Relaxed structures from a DFT study of these cases:
- an O vacancy with added 2 H near the interface of amorphous HfO2 on amorphous In3GaZn2O8
- an O vacancy near the interface of amorphous HfO2 on amorphous In3GaZn2O8

They can include metastable forms and reference structures, such as a clean host or a free molecule. Learned potentials proposed many of the starting structures, and made any amorphous part.

A periodic cell (Ga10H2Hf40In30O159Zn20, charge +1, net moment 1 μB), relaxed in r2SCAN:
261
Lattice="11 0 0 0 11 0 0 0 26.6804" pbc="T T T"
O 4.862 3.034 0.246
O 4.327 5.755 0.295
In 1.751 9.255 0.289
H 4.602 0.295 0.656
Zn 6 1.301 0.734
Ga 0.75 4.105 0.725
O 3.562 8.328 0.689
H 4.143 2.709 0.869
O 10.38 5.402 0.858
In 9.587 1.815 1.003
O 0.377 7.776 1.136
O 6.766 10.031 1.247
O 6.96 5.215 1.417
Zn 6.82 7.305 1.454
O 8.755 7.421 1.626
In 9.837 9.294 1.838
O 0.47 2.643 1.89
O 0.805 10.219 1.933
O 1.872 5.072 1.956
Zn 5.689 3.905 2.127
In 3.667 6.489 2.088
In 4.83 9.552 2.072
In 1.785 1.034 2.332
O 9.22 0.217 2.434
O 3.434 2.286 2.407
In 8.822 5.259 2.364
Ga 0.742 6.483 2.454
O 6.251 2.061 2.606
Zn 7.316 0.152 2.802
O 9.045 3.164 2.754
O 5.373 7.597 2.757
O 3.169 10.476 3.002
O 2.16 7.36 3.262
Zn 2.963 3.865 3.385
O 4.606 4.977 3.364
Zn 4.463 1.122 3.685
O 10.506 5.866 3.654
O 5.736 10.585 3.773
O 10.382 9.03 3.941
In 1.67 9.248 3.858
Zn 7.652 2.482 3.95
In 10.909 3.469 4.001
O 0.648 1.331 4.238
O 7.896 5.606 4.254
In 9.983 0.064 4.584
In 5.764 6.484 4.633
In 9.247 7.357 4.725
O 8.023 0.648 4.885
O 1.803 3.873 4.904
O 7.268 8.037 4.87
O 3.526 1.334 5.367
In 6.625 9.819 5.52
O 7.028 3.067 5.675
O 9.753 3.682 5.684
O 3.865 6.842 5.747
Ga 8.05 4.641 5.883
O 1.913 9.097 5.904
In 1.581 1.437 6.207
In 2.596 5.233 6.309
O 6.281 5.446 6.363
O 10.783 0.103 6.535
O 4.758 9.653 6.52
O 9.865 8.024 6.582
Ga 3.431 8.358 6.692
Ga 4.23 0.417 6.805
In 7.641 1.431 6.937
Zn 5.468 3.546 6.894
Zn 0.338 9.203 7.018
O 7.577 10.365 7.263
O 5.57 1.519 7.388
O 8.77 5.384 7.453
O 0.964 5.6 7.478
O 3.782 4.139 7.552
In 10.522 4.041 7.71
O 2.716 0.42 7.825
O 0.848 2.373 7.946
Ga 9.096 7.132 7.957
O 9.063 2.324 8.102
Zn 6.437 6.027 8.165
O 2.981 8.071 8.498
In 10.342 0.595 8.574
O 6.346 4.028 8.79
O 7.49 7.613 8.75
O 0.548 9.76 8.905
Zn 1.362 6.693 9.037
In 7.041 9.737 9.161
O 10.35 7.043 9.298
Zn 5.402 1.301 9.397
Zn 2.104 2.081 9.398
In 2.666 9.991 9.441
In 4.351 4.434 9.6
O 4.909 10.387 9.628
O 7.267 1.129 9.734
In 8.008 3.33 9.783
O 10.014 4.266 9.82
O 5.325 6.377 9.773
O 9.096 10.034 9.765
O 3.998 2.433 9.919
O 2.668 5.636 10.197
Ga 10.523 8.793 10.302
O 10.447 1.244 10.52
In 3.728 7.379 10.639
O 2.292 0.536 10.745
Ga 9.763 5.932 10.809
O 1.249 7.864 10.775
In 6.97 7.079 11.054
O 1.648 3.024 11.198
O 7.968 5.27 11.177
O 6.58 9.102 11.177
In 8.568 0.571 11.277
O 9.127 7.676 11.362
In 10.608 3.069 11.627
O 3.45 9.156 11.604
Ga 5.081 10.13 11.601
O 8.49 2.696 11.787
Zn 0.758 0.389 11.858
In 3.555 1.947 11.965
O 4.043 4.089 12.089
In 2.038 4.865 12.088
O 10.827 9.693 12.096
O 10.854 5.262 12.189
O 5.41 0.89 12.26
O 5.246 6.825 12.476
In 1.37 8.345 12.808
Zn 8.079 4.246 12.913
O 8.057 10.687 13.046
In 9.124 8.796 13.134
O 10.79 1.505 13.157
Ga 4.983 5.157 13.212
O 2.272 6.491 13.449
O 2.586 0.988 13.582
O 5.164 9.847 13.679
O 6.399 4.151 13.761
O 1.21 3.909 13.946
O 10.681 7.563 13.946
O 7.662 7.678 14.032
Zn 5.799 8.023 13.967
Hf 6.347 0.4 14.204
O 9.24 4.647 14.405
Hf 0.057 5.645 14.386
Zn 3.359 10.369 14.369
Zn 9.755 0.723 14.676
Hf 1.161 2.047 14.68
O 2.229 8.772 14.741
O 4.329 5.306 14.974
O 5.204 1.937 15.063
O 8.066 0.398 15.403
Hf 3.115 6.941 15.373
O 0.458 10.95 15.385
Zn 8.296 6.71 15.517
O 10.404 2.422 15.674
Hf 5.824 3.899 15.719
O 4.869 7.975 15.687
O 1.514 5.836 15.954
O 2.454 2.387 16.22
O 5.821 10.759 16.177
O 7.491 2.797 16.343
O 10.011 5.974 16.275
O 3.099 10.73 16.331
Hf 9.246 3.889 16.395
O 6.978 5.432 16.356
Hf 1.333 9.737 16.633
Hf 4.333 1.232 16.813
O 7.626 7.934 17.038
Hf 5.805 8.936 17.204
Hf 7.789 0.916 17.308
O 4.67 3.419 17.32
O 2.508 7.814 17.341
O 10.799 8.288 17.374
O 0.109 4.094 17.61
Hf 0.601 6.409 17.687
O 9.496 10.663 17.652
Hf 1.989 3.308 17.903
O 8.605 4.616 18.216
O 5.934 1.286 18.291
O 9.216 2.037 18.278
Hf 7.065 6.004 18.318
Hf 9.03 8.796 18.317
O 5.278 7.36 18.408
O 7.231 10.033 18.513
O 1.303 10.621 18.489
O 4.506 9.858 18.606
O 3.354 1.887 18.666
O 2.181 5.157 18.756
O 0.878 2.097 19.104
Hf 10.482 0.522 19.23
Hf 3.512 8.102 19.221
Hf 5.21 3.002 19.391
Hf 10.03 3.629 19.416
O 5.971 4.814 19.358
O 10.655 5.827 19.525
O 8.345 7.154 19.462
O 1.411 7.677 19.73
Hf 2.526 0.607 20.045
O 9.991 9.441 20.017
Hf 5.982 10.765 20.062
O 6.781 2.406 20.496
Hf 1.501 5.737 20.638
O 4.516 1.04 20.721
O 9.83 1.891 20.708
O 8.713 4.452 20.742
O 3.604 6.656 20.664
O 2.781 9.62 20.711
O 0.671 0.127 21
O 0.478 3.953 21.036
O 4.228 3.689 21.095
Hf 9.287 6.312 21.112
O 5.323 9.184 21.11
Hf 0.715 9.037 21.181
O 7.524 10.8 21.313
O 2.293 1.882 21.68
O 0.083 6.944 21.91
Hf 7.471 3.446 21.958
O 8.014 7.601 22.029
Hf 0.318 2.099 22.055
Hf 4.38 5.481 22.139
O 6.39 5.163 22.319
O 2.26 5.605 22.528
Hf 3.96 9.089 22.546
Hf 4.106 2.17 22.595
Hf 8.223 9.522 22.553
O 1.97 8.529 22.821
O 10.216 9.389 22.81
O 4.125 0.037 23.099
O 8.814 5.372 23.074
O 8.909 2.555 23.231
O 6.168 2.274 23.257
O 4.86 7.291 23.254
O 4.062 4.056 23.605
O 0.556 0.662 23.733
Hf 7.17 6.59 23.691
O 0.428 3.228 23.782
Hf 1.332 6.849 23.787
O 7.168 8.678 24.121
O 8.544 10.85 24.286
O 3.191 1.906 24.532
Hf 9.737 4.171 24.469
Hf 7.555 1.702 24.608
Hf 10.498 10.229 24.7
O 3.838 9.157 24.785
O 10.897 5.894 24.878
O 5.723 5.687 24.968
O 2.808 6.251 25.027
Hf 4.004 0.132 25.134
O 6.039 0.239 25.221
Hf 1.117 1.882 25.288
O 7.929 3.578 25.314
O 0.543 8.47 25.262
O 8.341 6.386 25.447
Hf 3.781 4.368 25.554
Hf 4.512 7.364 25.564
Hf 7.296 9.738 25.946
O 2.277 0.191 26.239
O 10.73 0.581 26.204
O 10.517 3.129 26.159
O 2.079 3.576 26.221
Zn 7.029 5.003 26.228
Hf 10.018 7.088 26.325
O 9.26 9.159 26.288
O 6.197 8.081 26.428
O 7.833 1.222 26.64

A periodic cell (Ga10H2Hf40In30O159Zn20, charge +1, net moment 1 μB), relaxed in r2SCAN:
261
Lattice="11 0 0 0 11 0 0 0 26.6804" pbc="T T T"
O 4.362 5.721 0.292
In 1.782 9.273 0.262
Ga 0.828 4.067 0.72
O 3.602 8.34 0.684
H 4.664 0.192 0.764
O 10.476 5.401 0.878
In 9.633 1.803 0.972
O 0.443 7.78 1.113
Zn 4.857 1.73 1.255
O 6.879 9.764 1.295
O 7.012 5.346 1.446
Zn 6.897 7.486 1.49
O 8.843 7.427 1.614
In 9.831 9.325 1.821
O 0.523 2.634 1.916
O 1.945 5.048 1.934
O 0.819 10.196 1.933
In 3.704 6.5 2.069
In 4.847 9.563 2.092
Zn 7.236 0.411 2.256
O 9.208 0.249 2.443
In 1.737 0.997 2.411
O 6.377 2.26 2.425
Zn 5.937 4.119 2.435
In 8.884 5.275 2.362
Ga 0.767 6.444 2.407
O 3.474 2.174 2.557
O 9.083 3.175 2.763
O 5.378 7.622 2.779
O 3.148 10.417 3.103
O 2.175 7.315 3.256
Zn 3.005 3.881 3.358
O 4.612 5.031 3.44
O 5.815 10.773 3.619
O 10.535 5.885 3.652
O 10.369 9.045 3.937
In 1.62 9.169 3.872
Zn 4.291 0.9 3.954
Zn 7.687 2.415 3.961
In 10.925 3.482 4.023
O 7.902 5.638 4.249
O 0.634 1.323 4.288
In 9.935 0.07 4.572
In 5.757 6.592 4.689
In 9.238 7.372 4.71
O 1.817 3.954 4.839
O 7.276 8.12 4.84
O 8.025 0.709 4.954
In 6.653 9.951 5.397
O 3.47 1.395 5.548
O 7.004 3.093 5.658
O 9.749 3.691 5.69
O 3.856 6.9 5.758
Ga 8.046 4.653 5.873
O 1.887 9.137 5.921
In 1.514 1.303 6.288
In 2.59 5.267 6.281
O 6.293 5.49 6.361
O 4.75 9.72 6.407
O 10.713 0.066 6.552
O 9.858 7.992 6.58
Ga 3.43 8.421 6.696
Ga 4.229 0.426 6.95
Zn 5.456 3.574 6.877
In 7.617 1.464 6.975
Zn 0.307 9.18 7.037
O 7.512 10.384 7.243
O 5.557 1.568 7.439
O 3.788 4.197 7.536
O 8.761 5.362 7.469
O 0.967 5.593 7.48
In 10.526 4.032 7.715
O 2.682 0.353 7.907
O 0.826 2.341 7.973
Ga 9.098 7.107 7.962
O 9.063 2.34 8.113
Zn 6.432 6.025 8.175
O 2.989 8.08 8.492
In 10.29 0.583 8.597
O 6.337 4.038 8.792
O 7.499 7.602 8.762
O 0.507 9.756 8.915
Zn 1.376 6.7 9.03
In 7.018 9.722 9.132
O 10.361 7.041 9.302
Zn 2.076 2.046 9.428
Zn 5.412 1.33 9.461
In 2.612 9.934 9.522
In 4.332 4.438 9.583
O 4.916 10.403 9.608
O 7.276 1.168 9.734
In 8.004 3.352 9.79
O 10.019 4.267 9.83
O 5.321 6.375 9.778
O 9.06 10.039 9.764
O 3.97 2.44 9.921
O 2.656 5.643 10.209
Ga 10.495 8.795 10.305
O 10.431 1.236 10.539
In 3.743 7.359 10.683
O 2.28 0.524 10.784
Ga 9.768 5.931 10.811
O 1.271 7.917 10.763
In 6.973 7.079 11.048
O 1.632 3.018 11.211
O 7.971 5.275 11.18
O 6.573 9.097 11.163
In 8.544 0.579 11.284
O 9.131 7.679 11.362
In 10.595 3.067 11.64
O 3.467 9.162 11.597
Ga 5.089 10.14 11.586
O 8.481 2.704 11.798
Zn 0.738 0.39 11.886
In 3.543 1.953 11.977
O 4.03 4.088 12.099
In 2.028 4.857 12.096
O 10.806 9.692 12.1
O 5.408 0.901 12.241
O 10.853 5.271 12.196
O 5.23 6.821 12.469
In 1.347 8.341 12.814
Zn 8.078 4.255 12.919
O 8.033 10.68 13.041
In 9.11 8.799 13.139
O 10.776 1.511 13.174
Ga 4.972 5.156 13.219
O 2.264 6.492 13.447
O 2.58 0.997 13.593
O 5.16 9.857 13.666
O 6.394 4.155 13.755
Zn 5.793 8.032 13.943
O 1.197 3.908 13.953
O 10.667 7.566 13.954
O 7.651 7.659 14.011
Hf 6.344 0.406 14.202
O 9.237 4.649 14.411
Hf 0.054 5.646 14.395
Zn 3.354 10.371 14.359
Zn 9.752 0.724 14.695
Hf 1.155 2.047 14.694
O 2.228 8.773 14.729
O 4.326 5.306 14.982
O 5.199 1.94 15.056
O 8.062 0.384 15.401
Hf 3.11 6.945 15.375
O 0.452 10.946 15.383
Zn 8.296 6.704 15.505
O 10.398 2.419 15.694
Hf 5.829 3.894 15.715
O 4.869 7.974 15.661
O 1.51 5.837 15.956
O 2.456 2.406 16.22
O 5.814 10.762 16.161
O 7.495 2.788 16.339
O 10.01 5.975 16.282
O 3.083 10.747 16.312
Hf 9.242 3.895 16.404
O 6.992 5.422 16.352
Hf 1.335 9.736 16.633
Hf 4.332 1.229 16.812
O 7.634 7.93 17.02
Hf 5.807 8.929 17.17
Hf 7.79 0.91 17.308
O 4.694 3.408 17.317
O 2.513 7.822 17.331
O 10.799 8.29 17.376
O 0.099 4.089 17.618
Hf 0.61 6.416 17.695
O 9.493 10.661 17.654
Hf 1.977 3.307 17.908
O 8.597 4.605 18.228
O 5.943 1.276 18.294
O 9.201 2.026 18.307
Hf 7.067 6.005 18.313
Hf 9.027 8.79 18.31
O 5.288 7.369 18.389
O 4.489 9.879 18.532
O 7.225 10.02 18.491
O 1.283 10.627 18.479
O 3.351 1.89 18.653
O 2.182 5.155 18.747
O 0.868 2.092 19.112
Hf 10.468 0.52 19.241
Hf 3.543 8.12 19.24
Hf 5.231 3.002 19.384
Hf 10.025 3.622 19.429
O 5.958 4.83 19.352
O 10.654 5.821 19.523
O 8.352 7.147 19.455
O 1.417 7.669 19.715
Hf 2.511 0.613 20.026
O 9.969 9.445 20.025
Hf 5.938 10.714 20.016
O 6.781 2.43 20.521
Hf 1.509 5.736 20.633
O 4.519 1.027 20.686
O 9.824 1.89 20.746
O 3.603 6.65 20.658
O 2.753 9.632 20.684
O 8.717 4.437 20.761
O 5.21 9.071 20.94
O 0.664 0.126 20.994
O 0.491 3.951 21.03
O 4.221 3.682 21.065
Hf 9.292 6.294 21.108
Hf 0.714 9.035 21.166
O 7.424 10.726 21.323
O 2.305 1.874 21.66
O 0.088 6.925 21.906
Hf 7.485 3.426 22.006
O 8.027 7.585 22.022
Hf 0.344 2.106 22.06
Hf 4.403 5.466 22.108
O 6.405 5.15 22.315
O 2.278 5.597 22.516
Hf 3.959 9.039 22.498
Hf 8.264 9.512 22.543
Hf 4.142 2.153 22.552
O 1.988 8.504 22.785
O 10.261 9.373 22.798
O 4.184 10.981 23.024
O 8.811 5.335 23.099
O 4.909 7.288 23.225
O 6.172 2.256 23.289
O 8.877 2.563 23.332
O 4.065 4.043 23.561
O 0.58 0.653 23.714
Hf 7.187 6.594 23.689
O 0.415 3.223 23.795
Hf 1.344 6.832 23.774
O 7.249 8.674 24.115
O 8.581 10.855 24.245
O 3.177 1.842 24.427
Hf 9.717 4.154 24.524
Hf 7.54 1.661 24.703
O 3.829 9.128 24.75
Hf 10.518 10.225 24.687
O 5.742 5.673 24.948
O 10.93 5.87 24.881
Hf 4.052 0.101 25.041
O 2.838 6.246 25.004
O 6.045 0.173 25.215
O 0.584 8.46 25.235
Hf 1.176 1.854 25.265
O 8.401 6.36 25.444
O 7.926 3.524 25.501
Hf 3.818 4.384 25.5
Hf 4.538 7.368 25.562
Hf 7.342 9.759 25.958
O 2.388 0.192 26.247
O 10.845 0.541 26.203
O 10.583 3.112 26.183
O 2.18 3.503 26.24
Zn 7.059 5.125 26.26
Hf 10.081 7.097 26.321
O 9.317 9.148 26.265
O 5.134 2.946 26.408
H 6.095 3.081 26.394
O 6.239 8.042 26.357
O 7.972 0.966 26.632

A periodic cell (Ga10H2Hf40In30O159Zn20, charge +1, net moment 1 μB), relaxed in r2SCAN:
261
Lattice="11 0 0 0 11 0 0 0 26.6804" pbc="T T T"
O 4.343 5.73 0.299
In 1.767 9.258 0.272
H 4.675 0.262 0.737
Ga 0.812 4.059 0.73
O 3.6 8.352 0.69
O 10.464 5.39 0.877
In 9.643 1.787 0.976
O 0.417 7.776 1.115
Zn 4.909 1.81 1.186
O 6.873 9.802 1.296
O 7.001 5.309 1.417
Zn 6.878 7.413 1.445
O 8.822 7.417 1.617
In 9.823 9.315 1.824
O 0.528 2.625 1.926
O 1.935 5.05 1.934
O 0.819 10.197 1.943
In 3.699 6.507 2.082
In 4.866 9.563 2.087
Zn 7.237 0.413 2.302
In 8.871 5.264 2.349
O 9.21 0.243 2.448
In 1.766 0.998 2.395
Ga 0.757 6.446 2.408
O 3.499 2.195 2.513
O 6.369 2.259 2.455
Zn 5.958 4.125 2.489
O 9.088 3.167 2.758
O 5.389 7.615 2.77
O 3.166 10.427 3.084
Zn 3.002 3.877 3.349
O 2.164 7.322 3.254
O 4.605 5.036 3.452
O 10.524 5.879 3.648
O 5.82 10.762 3.635
Zn 4.319 0.937 3.914
O 10.369 9.038 3.936
In 1.629 9.185 3.865
Zn 7.71 2.418 3.973
In 10.929 3.475 4.02
O 7.887 5.625 4.235
O 0.65 1.313 4.28
In 9.947 0.066 4.571
In 5.757 6.595 4.691
In 9.24 7.364 4.706
O 1.821 3.947 4.837
O 7.28 8.11 4.857
O 8.036 0.705 4.958
In 6.661 9.944 5.407
O 3.48 1.389 5.521
O 7.008 3.091 5.662
O 9.748 3.687 5.684
O 3.854 6.9 5.755
Ga 8.045 4.655 5.87
O 1.893 9.143 5.914
In 1.526 1.31 6.278
In 2.593 5.263 6.278
O 6.294 5.489 6.362
O 4.757 9.714 6.411
O 10.723 0.069 6.551
O 9.864 7.992 6.575
Ga 3.432 8.421 6.694
Ga 4.235 0.427 6.925
Zn 5.46 3.574 6.879
In 7.623 1.462 6.978
Zn 0.312 9.182 7.033
O 7.52 10.383 7.249
O 5.56 1.566 7.433
O 3.79 4.196 7.536
O 8.767 5.366 7.46
O 0.97 5.592 7.477
In 10.528 4.033 7.712
O 2.693 0.36 7.892
O 0.832 2.344 7.966
Ga 9.102 7.11 7.958
O 9.068 2.341 8.115
Zn 6.436 6.027 8.175
O 2.989 8.083 8.49
In 10.3 0.584 8.595
O 6.341 4.04 8.793
O 7.503 7.603 8.762
O 0.516 9.756 8.913
Zn 1.377 6.699 9.029
In 7.024 9.721 9.136
O 10.363 7.042 9.3
Zn 2.08 2.055 9.424
Zn 5.412 1.328 9.453
In 2.623 9.944 9.511
In 4.336 4.441 9.584
O 4.919 10.403 9.611
O 7.277 1.167 9.734
In 8.007 3.352 9.791
O 10.021 4.269 9.828
O 5.324 6.378 9.777
O 9.068 10.039 9.765
O 3.975 2.442 9.919
O 2.66 5.644 10.208
Ga 10.503 8.795 10.305
O 10.436 1.238 10.537
In 3.742 7.364 10.677
O 2.283 0.529 10.776
Ga 9.771 5.932 10.811
O 1.271 7.909 10.766
In 6.975 7.078 11.051
O 1.636 3.022 11.208
O 7.974 5.275 11.181
O 6.575 9.097 11.165
In 8.55 0.579 11.283
O 9.134 7.679 11.361
In 10.599 3.068 11.64
O 3.468 9.165 11.597
Ga 5.091 10.141 11.588
O 8.485 2.704 11.799
Zn 0.744 0.391 11.883
In 3.546 1.955 11.974
O 4.033 4.09 12.098
In 2.03 4.861 12.096
O 10.811 9.693 12.101
O 5.411 0.902 12.243
O 10.854 5.27 12.197
O 5.232 6.822 12.47
In 1.35 8.341 12.816
Zn 8.079 4.255 12.922
O 8.034 10.679 13.038
In 9.113 8.799 13.138
O 10.782 1.511 13.173
Ga 4.974 5.157 13.221
O 2.263 6.492 13.451
O 2.583 0.997 13.589
O 5.164 9.86 13.67
O 6.396 4.155 13.758
Zn 5.797 8.033 13.943
O 1.202 3.909 13.954
O 10.669 7.565 13.956
O 7.654 7.659 14.012
Hf 6.347 0.41 14.201
O 9.239 4.65 14.414
Hf 0.056 5.646 14.398
Zn 3.357 10.373 14.359
Zn 9.759 0.726 14.695
Hf 1.162 2.048 14.694
O 2.231 8.774 14.731
O 4.327 5.307 14.983
O 5.199 1.941 15.061
O 8.066 0.392 15.396
Hf 3.11 6.946 15.379
O 0.457 10.946 15.384
Zn 8.298 6.702 15.506
O 10.405 2.421 15.693
Hf 5.828 3.896 15.719
O 4.87 7.976 15.66
O 1.512 5.835 15.961
O 2.461 2.405 16.222
O 5.826 10.769 16.17
O 7.495 2.79 16.34
O 10.012 5.975 16.285
O 3.088 10.75 16.312
Hf 9.246 3.893 16.407
O 6.988 5.425 16.357
Hf 1.341 9.736 16.636
Hf 4.336 1.23 16.82
O 7.636 7.931 17.02
Hf 5.807 8.928 17.168
Hf 7.788 0.91 17.304
O 4.697 3.409 17.324
O 2.515 7.822 17.333
O 10.801 8.291 17.38
O 0.102 4.09 17.621
O 9.488 10.662 17.649
Hf 0.614 6.418 17.7
Hf 1.98 3.31 17.908
O 8.599 4.608 18.228
O 5.949 1.281 18.309
O 9.204 2.032 18.295
Hf 7.067 6.005 18.318
Hf 9.027 8.791 18.309
O 5.291 7.368 18.39
O 4.49 9.882 18.522
O 7.225 10.02 18.496
O 1.282 10.633 18.479
O 3.353 1.895 18.66
O 2.184 5.153 18.756
O 0.873 2.098 19.117
Hf 10.468 0.525 19.233
Hf 3.553 8.12 19.251
Hf 5.229 3.005 19.398
Hf 10.025 3.624 19.431
O 5.963 4.829 19.361
O 10.656 5.819 19.53
O 8.352 7.151 19.459
O 1.421 7.666 19.718
Hf 2.504 0.623 20.034
O 9.964 9.454 20.021
Hf 5.928 10.707 20.012
O 6.759 2.43 20.567
Hf 1.51 5.734 20.643
O 4.511 1.023 20.693
O 9.82 1.89 20.73
O 3.604 6.645 20.666
O 2.744 9.64 20.677
O 8.705 4.437 20.758
O 5.185 9.051 20.911
O 0.656 0.133 20.994
O 0.482 3.95 21.046
O 4.215 3.682 21.08
Hf 9.287 6.29 21.112
Hf 0.708 9.042 21.156
O 7.394 10.705 21.342
O 2.301 1.871 21.684
O 0.084 6.927 21.907
Hf 7.495 3.436 22.027
O 8.022 7.57 22.038
Hf 0.326 2.1 22.068
Hf 4.403 5.47 22.128
O 6.403 5.144 22.347
O 2.275 5.617 22.532
Hf 3.951 9.032 22.487
Hf 4.142 2.145 22.557
Hf 8.258 9.494 22.551
O 1.975 8.526 22.78
O 10.259 9.362 22.793
O 4.2 10.968 23.024
O 8.821 5.326 23.1
O 4.893 7.293 23.223
O 8.931 2.543 23.293
O 6.18 2.285 23.364
O 4.047 4.039 23.58
O 0.582 0.643 23.717
Hf 7.203 6.577 23.732
O 0.456 3.215 23.803
Hf 1.317 6.863 23.768
O 7.252 8.667 24.134
O 8.591 10.838 24.239
O 3.206 1.82 24.447
Hf 9.757 4.152 24.515
Hf 7.611 1.653 24.699
O 3.811 9.11 24.738
Hf 10.525 10.209 24.685
O 10.921 5.879 24.883
Hf 4.048 0.063 25.046
O 5.725 5.699 24.956
O 2.804 6.291 25.021
O 6.042 0.216 25.228
O 0.578 8.458 25.235
Hf 1.184 1.833 25.273
H 5.358 2.558 25.543
O 8.022 3.5 25.461
Hf 3.726 4.453 25.495
O 8.367 6.312 25.479
Hf 4.545 7.38 25.568
Hf 7.345 9.784 25.972
O 2.384 0.172 26.249
O 10.851 0.521 26.206
O 10.598 3.088 26.185
O 2.156 3.497 26.247
Zn 6.937 4.888 26.248
O 5.156 3.072 26.34
Hf 10.036 7.078 26.327
O 9.308 9.138 26.27
O 6.222 8.08 26.371
O 8.01 0.944 26.614
